Relaxed structures: P-43m Cu3VSe4(100) on I-4 Cu2ZnSnS4(001)

2 cells of Cu3VSe4(100) on 2 of Cu2ZnSnS4(001), with [011] along [110]; the film is strained by −2.7% and −2.7% in the plane and +1.7% along its normal. The learned potential PET-MAD placed the film on the substrate, for up to three pairs of terminations. DFT then relaxed up to 6 Å on each side of the interface, with the rest of the substrate held and the rest of the film rigid, and the same atoms of each slab alone.

The interface (44 Cu, 40 S, 32 Se, 10 Sn, 8 V and 10 Zn atoms), relaxed in r2SCAN+rVV10:
144
Lattice="5.3958 5.3958 0 -5.3958 5.3958 0 0 0 64" pbc="T T F"
Cu 2.668 2.717 7.719
Zn 0.033 10.752 7.891
S -1.291 3.991 8.279
S 1.276 6.786 8.274
S 1.306 1.464 8.674
S -1.312 9.31 8.67
Cu -0.228 2.874 9.892
Sn -2.445 5.202 9.866
Sn 2.458 5.595 9.857
Cu 0.237 7.917 9.888
S -1.304 1.371 11.263
S 1.247 4.002 11.26
S -1.238 6.794 11.266
S 1.303 9.428 11.259
Zn 2.698 2.699 12.54
Zn -2.701 2.701 12.569
Cu 0.001 5.392 12.583
Cu 5.391 5.397 12.552
S -1.393 4.125 13.859
S 4.003 4.125 13.859
S -4.003 6.666 13.859
S 1.393 6.666 13.859
Sn 0 2.698 15.252
Cu -2.698 5.396 15.252
Cu 2.698 5.396 15.252
Sn 0 8.094 15.252
S -3.968 4.091 16.644
S 1.427 4.091 16.644
S -1.427 6.701 16.644
S 3.968 6.701 16.644
Zn 0 0 17.944
Cu -2.698 2.698 17.944
Cu 2.698 2.698 17.944
Zn 0 5.396 17.944
S 1.305 1.427 19.244
S -1.305 3.968 19.244
S 1.305 6.823 19.244
S -1.305 9.364 19.244
Cu 0 2.698 20.636
Sn -2.698 5.396 20.636
Sn 2.698 5.396 20.636
Cu 0 8.094 20.636
S -1.27 1.393 22.029
S 1.27 4.003 22.029
S -1.27 6.789 22.029
S 1.27 9.399 22.029
Cu 0 0 23.328
Zn -2.698 2.698 23.328
Zn 2.698 2.698 23.328
Cu 0 5.396 23.328
S -1.393 4.125 24.628
S 4.003 4.125 24.628
S -4.003 6.666 24.628
S 1.393 6.666 24.628
Sn 0 2.698 26.021
Cu -2.698 5.396 26.021
Cu 2.698 5.396 26.021
Sn 0 8.094 26.021
S -3.968 4.091 27.413
S 1.427 4.091 27.413
S -1.427 6.701 27.413
S 3.968 6.701 27.413
Zn 0 0 28.716
Cu -2.698 2.698 28.709
Cu 2.698 2.698 28.703
Zn 0 5.396 28.722
S 1.303 1.443 30.009
S -1.317 3.968 30.018
S 1.318 6.824 30.018
S -1.303 9.349 30.01
Cu -0.047 2.667 31.398
Sn -2.712 5.406 31.41
Sn 2.713 5.387 31.411
Cu 0.049 8.125 31.399
S -1.212 1.3 32.816
S 1.297 3.93 32.775
S -1.295 6.861 32.775
S 1.211 9.495 32.816
Zn -2.698 2.7 33.761
Cu -0.004 5.392 33.776
Cu -2.696 8.094 34.042
Se -1.355 4.037 35.463
Se 4.03 4.036 35.473
Se -4.028 6.76 35.474
Se 1.357 6.76 35.462
V -2.697 2.701 36.893
Cu 0.002 2.688 36.859
V 2.699 2.7 36.876
Cu -2.701 5.398 36.859
Cu 2.704 5.399 36.857
Cu 0.001 8.109 36.859
Se -1.352 1.352 38.256
Se -4.042 4.049 38.257
Se 1.346 4.051 38.253
Se -1.343 6.747 38.254
Cu -2.696 2.701 39.673
Cu 2.7 2.702 39.669
Se -1.363 4.047 41.092
Se 4.033 4.047 41.092
Se -4.031 6.752 41.09
Se 1.364 6.752 41.09
V -2.696 2.701 42.484
Cu 0.002 2.7 42.477
V 2.7 2.701 42.484
Cu -2.7 5.399 42.496
Cu 2.696 5.399 42.496
Cu 0.002 8.096 42.477
Se -1.353 1.365 43.88
Se 1.353 4.034 43.879
Se -1.353 6.761 43.88
Se 1.353 9.43 43.879
Cu -2.697 2.701 45.304
Cu 2.699 2.701 45.304
Se -1.363 4.047 46.731
Se 4.033 4.047 46.731
Se -4.031 6.752 46.729
Se 1.364 6.752 46.729
V -2.696 2.701 48.123
Cu 0.002 2.7 48.116
V 2.7 2.701 48.123
Cu -2.7 5.399 48.135
Cu 2.696 5.399 48.135
Cu 0.002 8.096 48.116
Se -1.353 1.365 49.519
Se 1.353 4.034 49.518
Se -1.353 6.761 49.519
Se 1.353 9.43 49.518
Cu -2.697 2.701 50.943
Cu 2.699 2.701 50.943
Se -1.353 4.047 52.349
Se 4.041 4.044 52.376
Se -4.037 6.752 52.379
Se 1.357 6.752 52.352
V -2.693 2.701 53.697
Cu 0.022 2.752 53.761
Cu -2.647 5.416 53.769
Cu 2.655 5.382 53.768
V -2.693 8.096 53.782
Cu -0.013 8.056 53.763
Se -1.315 1.325 55.125
Se -4.071 4.079 55.124
Se 1.419 3.981 55.201
Se -1.408 6.813 55.2
Cu 2.696 8.092 56.274

The strained slab of P-43m Cu3VSe4(100) alone (24 Cu, 32 Se and 8 V atoms), relaxed in r2SCAN+rVV10:
64
Lattice="5.3958 5.3958 0 -5.3958 5.3958 0 0 0 35.84" pbc="T T F"
Cu 2.699 2.698 6.966
Se -1.409 3.987 8.032
Se 1.412 6.81 8.032
Se 4.079 4.082 8.106
Se -4.077 6.713 8.107
V -2.696 2.7 9.442
Cu -0.013 2.746 9.463
V 2.699 2.7 9.523
Cu -2.647 5.383 9.463
Cu 2.651 5.414 9.462
Cu 0.018 8.052 9.462
Se -1.348 1.351 10.848
Se -4.044 4.05 10.848
Se 1.35 4.048 10.875
Se -1.346 6.75 10.875
Cu -2.693 2.704 12.267
Cu 2.703 2.704 12.289
Se -1.36 4.051 13.702
Se 4.036 4.051 13.702
Se -4.028 6.755 13.7
Se 1.368 6.755 13.7
V -2.692 2.705 15.094
Cu 0.005 2.704 15.088
V 2.703 2.705 15.094
Cu -2.697 5.402 15.106
Cu 2.699 5.402 15.106
Cu 0.005 8.1 15.088
Se -1.349 1.369 16.49
Se 1.357 4.038 16.489
Se -1.349 6.765 16.49
Se 1.357 9.434 16.489
Cu -2.694 2.705 17.914
Cu 2.702 2.705 17.914
Se -1.36 4.051 19.341
Se 4.036 4.051 19.341
Se -4.028 6.755 19.339
Se 1.368 6.755 19.339
V -2.692 2.705 20.733
Cu 0.005 2.704 20.726
V 2.703 2.705 20.733
Cu -2.697 5.402 20.745
Cu 2.699 5.402 20.745
Cu 0.005 8.1 20.726
Se -1.349 1.369 22.129
Se 1.357 4.038 22.128
Se -1.349 6.765 22.129
Se 1.357 9.434 22.128
Cu -2.694 2.705 23.553
Cu 2.702 2.705 23.553
Se 4.045 4.048 24.986
Se -1.35 4.051 24.959
Se -4.034 6.756 24.989
Se 1.361 6.756 24.962
V -2.689 2.705 26.307
Cu 0.026 2.756 26.371
Cu -2.644 5.42 26.379
Cu 2.659 5.386 26.378
V -2.69 8.1 26.392
Cu -0.01 8.059 26.373
Se -1.311 1.329 27.735
Se -4.068 4.083 27.734
Se 1.423 3.985 27.811
Se -1.405 6.817 27.81
Cu -2.697 2.7 28.884

The interface (44 Cu, 40 S, 32 Se, 10 Sn, 8 V and 10 Zn atoms), relaxed in r2SCAN+rVV10:
144
Lattice="5.3958 5.3958 0 -5.3958 5.3958 0 0 0 64" pbc="T T F"
Sn -2.011 4.812 7.537
Cu -0.123 2.827 8.456
S 1.45 4.235 8.655
S 3.944 6.588 8.656
S -1.204 6.821 8.738
S -4.053 4.078 8.757
Zn 2.673 2.724 9.828
Cu 0.039 0.102 9.928
Zn 2.616 7.963 9.912
Cu -0.026 5.345 9.989
S -1.45 4.073 11.343
S 4.023 4.155 11.273
S -3.949 6.685 11.327
S 1.371 6.588 11.362
Sn 0.007 2.693 12.669
Cu -2.689 5.389 12.711
Cu 2.738 5.356 12.705
Sn -0.009 8.102 12.653
S -3.968 4.091 14.103
S 1.427 4.091 14.103
S -1.427 6.701 14.103
S 3.968 6.701 14.103
Zn 0 0 15.403
Cu -2.698 2.698 15.403
Cu 2.698 2.698 15.403
Zn 0 5.396 15.403
S 1.305 1.427 16.703
S -1.305 3.968 16.703
S 1.305 6.823 16.703
S -1.305 9.364 16.703
Cu 0 2.698 18.095
Sn -2.698 5.396 18.095
Sn 2.698 5.396 18.095
Cu 0 8.094 18.095
S -1.27 1.393 19.488
S 1.27 4.003 19.488
S -1.27 6.789 19.488
S 1.27 9.399 19.488
Cu 0 0 20.788
Zn -2.698 2.698 20.788
Zn 2.698 2.698 20.788
Cu 0 5.396 20.788
S -1.393 4.125 22.087
S 4.003 4.125 22.087
S -4.003 6.666 22.087
S 1.393 6.666 22.087
Sn 0 2.698 23.48
Cu -2.698 5.396 23.48
Cu 2.698 5.396 23.48
Sn 0 8.094 23.48
S -3.968 4.091 24.872
S 1.427 4.091 24.872
S -1.427 6.701 24.872
S 3.968 6.701 24.872
Zn 0 0 26.172
Cu -2.698 2.698 26.172
Cu 2.698 2.698 26.172
Zn 0 5.396 26.172
S 1.305 1.427 27.472
S -1.305 3.968 27.472
S 1.305 6.823 27.472
S -1.305 9.364 27.472
Cu -0.001 2.697 28.863
Sn -2.699 5.395 28.892
Sn 2.697 5.395 28.877
Cu -0.001 8.093 28.851
S -1.267 1.395 30.248
S 1.262 4.002 30.248
S -1.253 6.813 30.26
S 1.249 9.375 30.26
Zn 2.84 2.862 31.595
Cu 0.12 5.546 31.582
Zn 2.55 7.928 31.595
Cu -0.126 10.641 31.581
S -1.426 4.187 32.685
S -3.978 6.605 32.685
S 3.914 4.194 33.045
S 1.475 6.597 33.046
Cu -0.003 8.094 33.547
Sn -0.003 2.7 33.899
Cu -2.702 5.396 34.059
Se -1.27 6.834 35.513
Se 1.258 9.359 35.514
Se 1.343 4.053 35.708
Se 4.041 6.745 35.708
Cu -2.723 2.785 37.017
Cu -5.315 5.379 37.021
Cu -0.094 5.419 37.022
Cu -2.685 8.012 37.017
V -0.006 8.097 37.038
V -0.006 2.701 37.187
Se 4.039 4.051 38.404
Se 1.344 6.746 38.404
Se -1.378 4.07 38.479
Se -4.031 6.728 38.479
Cu -0.007 8.097 39.847
Cu -0.007 2.701 39.885
Se -1.342 1.356 41.283
Se 1.327 4.047 41.285
Se -1.342 6.751 41.283
Se 1.327 9.443 41.285
V -0.006 2.701 42.677
Cu 2.691 2.7 42.67
Cu -0.01 5.398 42.689
Cu 5.385 5.398 42.689
V -0.006 8.097 42.677
Cu 2.691 8.096 42.67
Se 1.337 1.365 44.073
Se -1.353 4.034 44.072
Se 1.337 6.761 44.073
Se -1.353 9.43 44.072
Cu -0.008 2.701 45.497
Cu -0.008 8.097 45.497
Se -1.342 1.356 46.922
Se 1.327 4.047 46.924
Se -1.342 6.751 46.922
Se 1.327 9.443 46.924
V -0.006 2.701 48.316
Cu 2.691 2.7 48.309
Cu -0.01 5.398 48.328
Cu 5.385 5.398 48.328
V -0.006 8.097 48.316
Cu 2.691 8.096 48.309
Se 1.337 1.365 49.712
Se -1.353 4.034 49.711
Se 1.337 6.761 49.712
Se -1.353 9.43 49.711
Cu -0.008 2.701 51.136
Cu -0.008 8.097 51.136
Se -1.349 1.356 52.544
Se 1.336 4.047 52.542
Se -1.348 6.752 52.572
Se 1.335 9.44 52.569
V -0.003 2.701 53.889
Cu 2.712 2.752 53.954
Cu 0.042 5.416 53.962
Cu 5.345 5.382 53.961
V -0.003 8.096 53.975
Cu 2.676 8.055 53.956
Se -1.382 4.079 55.317
Se -4.021 6.721 55.318
Se 1.281 6.813 55.393
Se -1.287 9.376 55.394
Cu -0.01 2.696 56.467
